Relaxed surfaces of Cs8AlO4 (Ibam)

Miller indices refer to the conventional cell with roughly a = 13.4 Å, b = 16.6 Å, c = 12.4 Å. A slab's termination, or an adsorbate's site, needn't be the most stable one. Unless it was free, the lattice is the bulk crystal's, which may come from another functional.

A (110) slab (4 Al, 32 Cs and 16 O atoms, net moment 1.2 μB), relaxed in r2SCAN:
52
Lattice="12.516 0 0 -6.3692 10.7742 0 0 0 32.9298" pbc="T T F"
Cs -4.952 9.966 8.199
Cs 0.703 3.182 9.044
Cs 3.765 8.55 9.044
Cs 5.078 0.712 9.269
Cs 8.118 6.041 9.269
Cs 4.388 4.637 9.866
O 2.315 1.027 10.136
O 6.441 8.259 10.136
O 2.034 3.622 11.52
Cs 1.243 6.431 11.486
O 4.064 7.18 11.52
Cs 12.223 0.167 11.565
Al 2.779 1.984 11.594
Al 5.853 7.373 11.594
O 4.566 2.188 11.661
O 6.587 5.73 11.661
Cs -3.569 9.177 11.769
Cs 7.375 2.933 11.864
O 2.196 1.102 13.049
O 6.316 8.322 13.049
Cs 4.224 4.731 13.422
Cs 0.505 3.262 13.935
Cs 3.596 8.679 13.935
Cs 4.839 0.819 14.17
Cs 7.904 6.192 14.17
Cs -5.301 10.165 15.152
Cs -0.469 7.408 17.778
Cs 5.211 0.607 18.76
Cs 8.276 5.98 18.76
Cs 0.093 3.537 18.995
Cs 3.15 8.894 18.995
Cs 8.891 2.068 19.508
O -1.598 5.697 19.88
O 0.43 9.251 19.88
Cs 5.74 3.866 21.066
Cs -2.202 8.397 21.161
O 6.527 1.069 21.269
O 8.548 4.611 21.269
Al -2.18 4.815 21.336
Al 0.893 10.201 21.336
Cs 11.871 0.368 21.443
O -1.435 3.177 21.41
Cs 0.892 6.632 21.365
O 2.682 10.393 21.41
O -1.716 5.772 22.794
O 0.305 9.314 22.794
Cs 8.727 2.162 23.064
Cs 4.997 0.758 23.661
Cs 8.037 6.087 23.661
Cs -0.104 3.617 23.885
Cs 2.98 9.023 23.885
Cs -0.819 7.608 24.731
